Relaxed structures: Im-3m Li(111) on Fm-3m NiSi2(111)

7 cells of Li(111) on 12 of NiSi2(111), with [2-31] along [1-21]; the film is strained by +1.3% and +1.3% in the plane and −0.4% along its normal. The learned potential PET-MAD placed the film on the substrate, for up to three pairs of terminations. DFT then relaxed up to 6 Å on each side of the interface, with the rest of the substrate held and the rest of the film rigid, and the same atoms of each slab alone.

The interface (Li84Ni48Si96), relaxed in r2SCAN+rVV10:
228
Lattice="0 13.1649 0 -11.4011 -6.5824 0 0 0 35.84" pbc="T T F"
Si -7.604 -4.384 6.739
Si -9.504 -1.093 6.739
Si -5.704 -1.093 6.739
Si -1.903 -1.093 6.739
Si -7.604 2.198 6.739
Si -3.804 2.198 6.739
Si -0.003 2.198 6.739
Si -9.504 5.489 6.739
Si -5.704 5.489 6.739
Si -1.903 5.489 6.739
Si -3.804 8.78 6.739
Si -0.003 8.78 6.739
Ni -9.505 -3.287 7.5
Ni -5.704 -3.287 7.5
Ni -7.604 0.004 7.5
Ni -3.804 0.004 7.5
Ni -0.004 0.004 7.5
Ni -9.505 3.296 7.5
Ni -5.704 3.296 7.5
Ni -1.904 3.296 7.5
Ni -7.604 6.587 7.5
Ni -3.804 6.587 7.5
Ni -0.004 6.587 7.5
Ni -1.904 9.878 7.5
Si -9.504 -5.481 8.22
Si -7.604 -2.189 8.22
Si -3.804 -2.189 8.22
Si -9.504 1.102 8.22
Si -5.704 1.102 8.22
Si -1.903 1.102 8.22
Si -7.604 4.393 8.22
Si -3.804 4.393 8.22
Si -0.003 4.393 8.22
Si -5.704 7.684 8.22
Si -1.903 7.684 8.22
Si -0.003 10.976 8.22
Si -9.504 -3.29 9.787
Si -5.703 -3.29 9.787
Si -7.603 0.001 9.787
Si -3.803 0.001 9.787
Si -0.003 0.001 9.787
Si -9.504 3.292 9.787
Si -5.703 3.292 9.787
Si -1.903 3.292 9.787
Si -7.603 6.584 9.787
Si -3.803 6.584 9.787
Si -0.003 6.584 9.787
Si -1.903 9.875 9.787
Ni -9.504 -5.484 10.584
Ni -7.604 -2.193 10.584
Ni -3.803 -2.193 10.584
Ni -9.504 1.099 10.584
Ni -5.703 1.099 10.584
Ni -1.903 1.099 10.584
Ni -7.604 4.39 10.584
Ni -3.803 4.39 10.584
Ni -0.003 4.39 10.584
Ni -5.703 7.681 10.584
Ni -1.903 7.681 10.584
Ni -0.003 10.972 10.584
Si -7.603 -4.387 11.334
Si -9.503 -1.096 11.334
Si -5.703 -1.096 11.334
Si -1.902 -1.096 11.334
Si -7.603 2.196 11.334
Si -3.802 2.196 11.334
Si -0.002 2.196 11.334
Si -9.503 5.487 11.334
Si -5.703 5.487 11.334
Si -1.902 5.487 11.334
Si -3.802 8.778 11.334
Si -0.002 8.778 11.334
Si -11.386 -2.197 12.896
Si -7.586 -2.198 12.894
Si -3.799 -2.187 12.897
Si -9.491 1.096 12.897
Si -5.699 1.093 12.902
Si -1.902 1.099 12.897
Si -11.398 4.396 12.897
Si -7.603 4.38 12.894
Si -3.805 4.381 12.897
Si -9.494 7.678 12.898
Si -5.705 7.674 12.895
Si -1.901 7.684 12.901
Ni -11.388 2.206 13.641
Ni -1.894 5.471 13.63
Ni -3.821 8.79 13.645
Ni -9.476 -1.1 13.67
Ni -5.699 -1.101 13.669
Ni -1.9 -1.084 13.673
Ni -7.601 2.193 13.668
Ni -3.803 2.191 13.667
Ni 0.001 2.19 13.655
Ni -9.493 5.486 13.657
Ni -5.717 5.472 13.669
Ni -7.594 8.778 13.661
Si -3.797 6.588 14.39
Si -0.002 6.591 14.396
Si -1.906 9.865 14.419
Si -9.501 -3.296 14.456
Si -5.707 -3.283 14.498
Si -7.583 0.009 14.488
Si -3.812 -0.002 14.477
Si -9.502 3.297 14.477
Si -5.703 3.282 14.483
Si -1.905 3.291 14.458
Si -11.393 6.579 14.468
Si -7.607 6.594 14.474
Si -7.607 -4.37 16.012
Si -9.479 -1.09 16.017
Si -5.704 -1.096 16.037
Si -11.396 2.211 16.011
Si -7.593 2.203 16.019
Si -3.813 2.184 16.023
Si -0.003 2.181 15.991
Si -9.49 5.494 16.004
Si -5.711 5.486 16.021
Si -1.898 5.484 15.985
Si -3.825 8.789 16.017
Si -1.906 12.056 16.031
Ni -3.789 6.588 16.617
Ni -0.001 6.598 16.629
Ni -9.524 -3.306 16.726
Ni -1.907 3.275 16.742
Ni -11.371 6.569 16.745
Ni -1.917 9.846 16.658
Ni -5.734 -3.269 16.802
Ni -7.561 0.035 16.779
Ni -3.829 -0.009 16.757
Ni -9.483 3.314 16.762
Ni -5.691 3.265 16.774
Ni -7.615 6.629 16.754
Si -1.911 1.025 17.486
Si -9.529 1.062 17.498
Si -7.525 4.452 17.531
Si -3.794 4.459 17.507
Si -0.02 4.466 17.475
Si -5.624 7.659 17.533
Si -7.691 -2.133 17.568
Si -1.894 7.645 17.618
Si -3.758 10.93 17.577
Si -0.083 10.917 17.573
Si -9.513 -5.461 17.708
Si -5.658 1.099 17.777
Li -0.214 2.309 18.674
Li -9.5 5.336 18.704
Li -7.447 -4.28 18.765
Li -7.693 2.327 18.784
Li -5.747 -1.324 18.936
Li -3.529 2.364 18.852
Li -11.172 -0.13 19.124
Li -3.906 6.497 19.063
Li -1.962 9.867 19.13
Li -9.636 -2.753 19.24
Li -10.273 2.697 19.232
Li -0.51 -0.27 19.293
Li -3.36 -0.203 19.328
Li -5.654 3.972 19.436
Li -1.865 4.525 19.415
Li -7.054 6.394 19.364
Li -8.169 -0.18 19.516
Li -4.783 9.279 19.631
Li -1.816 7.501 20.389
Li -9.648 -5.41 20.495
Li -5.551 1.258 20.75
Li -0.156 10.674 20.921
Li -7.645 -2.736 21.318
Li -1.36 2.058 21.305
Li -8.794 5.044 21.495
Li -3.008 11.287 21.457
Li -10.465 1.07 21.598
Li -4.562 6.692 21.631
Li -10.707 -2.09 21.841
Li -7.968 2.404 22.034
Li -3.814 3.708 21.964
Li -7.181 7.622 22.214
Li -5.576 -1.04 22.278
Li -1.993 8.806 22.541
Li -0.281 12.921 22.451
Li -1.692 5.703 22.97
Li -3.288 0.795 23.122
Li -4.868 9.34 23.147
Li -8.234 -0.288 23.162
Li -6.352 4.68 23.189
Li -9.768 -4.628 23.27
Li -10.962 3.541 23.483
Li -7.517 -2.908 24.39
Li -10.774 0.853 24.39
Li -5.888 1.794 24.39
Li -1.002 2.734 24.39
Li -9.145 5.555 24.39
Li -4.259 6.495 24.39
Li -2.63 11.197 24.39
Li -10.236 -1.971 25.258
Li -5.35 -1.031 25.258
Li -0.464 -0.091 25.258
Li -8.607 2.731 25.258
Li -3.721 3.671 25.258
Li -6.979 7.432 25.258
Li -2.092 8.373 25.258
Li -9.697 -4.792 26.382
Li -8.068 -0.091 26.382
Li -3.182 0.85 26.382
Li -11.326 3.671 26.382
Li -6.44 4.611 26.382
Li -1.553 5.551 26.382
Li -4.811 9.313 26.382
Li -7.524 -2.911 27.419
Li -10.781 0.85 27.419
Li -5.895 1.791 27.419
Li -1.009 2.731 27.419
Li -9.153 5.552 27.419
Li -4.266 6.492 27.419
Li -2.638 11.194 27.419
Li -10.246 -1.97 28.068
Li -5.359 -1.03 28.068
Li -0.473 -0.089 28.068
Li -8.617 2.732 28.068
Li -3.731 3.672 28.068
Li -6.988 7.433 28.068
Li -2.102 8.374 28.068
Li -9.704 -4.793 29.371
Li -8.075 -0.091 29.371
Li -3.189 0.849 29.371
Li -11.333 3.67 29.371
Li -6.447 4.61 29.371
Li -1.56 5.551 29.371
Li -4.818 9.312 29.371

The strained slab of Im-3m Li(111) alone (Li84), relaxed in r2SCAN+rVV10:
84
Lattice="0 13.1649 0 -11.4011 -6.5824 0 0 0 25.6" pbc="T T F"
Li -7.467 -2.852 7.311
Li -10.746 0.838 7.293
Li -5.859 1.816 7.3
Li -1.031 2.76 7.31
Li -9.072 5.518 7.311
Li -4.194 6.458 7.313
Li -2.62 11.232 7.308
Li -0.402 -0.076 8.543
Li -6.908 7.454 8.542
Li -10.214 -1.986 8.559
Li -5.307 -0.989 8.585
Li -8.565 2.71 8.573
Li -3.703 3.673 8.602
Li -2.055 8.391 8.553
Li -9.627 -4.8 9.214
Li -8.038 -0.102 9.224
Li -3.121 0.861 9.23
Li -11.273 3.677 9.212
Li -6.409 4.623 9.237
Li -1.523 5.557 9.223
Li -4.758 9.342 9.236
Li -7.474 -2.911 10.313
Li -10.745 0.847 10.299
Li -5.857 1.784 10.316
Li -0.947 2.73 10.314
Li -9.118 5.551 10.313
Li -4.229 6.499 10.315
Li -2.572 11.2 10.31
Li -10.185 -1.972 11.377
Li -5.287 -1.047 11.388
Li -0.426 -0.093 11.371
Li -8.572 2.727 11.38
Li -3.66 3.673 11.389
Li -6.948 7.419 11.367
Li -2.047 8.365 11.371
Li -9.656 -4.796 12.259
Li -8.008 -0.096 12.255
Li -3.142 0.853 12.257
Li -11.284 3.661 12.253
Li -6.382 4.601 12.262
Li -1.498 5.544 12.265
Li -4.767 9.296 12.267
Li -7.473 -2.923 13.326
Li -10.73 0.838 13.326
Li -5.844 1.779 13.326
Li -0.958 2.719 13.326
Li -9.102 5.54 13.326
Li -4.215 6.481 13.326
Li -2.587 11.182 13.326
Li -10.192 -1.986 14.194
Li -5.306 -1.046 14.194
Li -0.42 -0.105 14.194
Li -8.564 2.716 14.194
Li -3.678 3.656 14.194
Li -6.935 7.417 14.194
Li -2.049 8.358 14.194
Li -9.653 -4.807 15.317
Li -8.025 -0.105 15.317
Li -3.139 0.835 15.317
Li -11.282 3.656 15.317
Li -6.396 4.596 15.317
Li -1.51 5.537 15.317
Li -4.767 9.298 15.317
Li -7.48 -2.926 16.355
Li -10.738 0.836 16.355
Li -5.852 1.776 16.355
Li -0.966 2.716 16.355
Li -9.109 5.537 16.355
Li -4.223 6.478 16.355
Li -2.594 11.179 16.355
Li -10.202 -1.985 17.003
Li -5.316 -1.045 17.003
Li -0.43 -0.104 17.003
Li -8.573 2.717 17.003
Li -3.687 3.657 17.003
Li -6.944 7.418 17.003
Li -2.058 8.359 17.003
Li -9.661 -4.808 18.307
Li -8.032 -0.106 18.307
Li -3.146 0.834 18.307
Li -11.289 3.655 18.307
Li -6.403 4.595 18.307
Li -1.517 5.536 18.307
Li -4.774 9.297 18.307
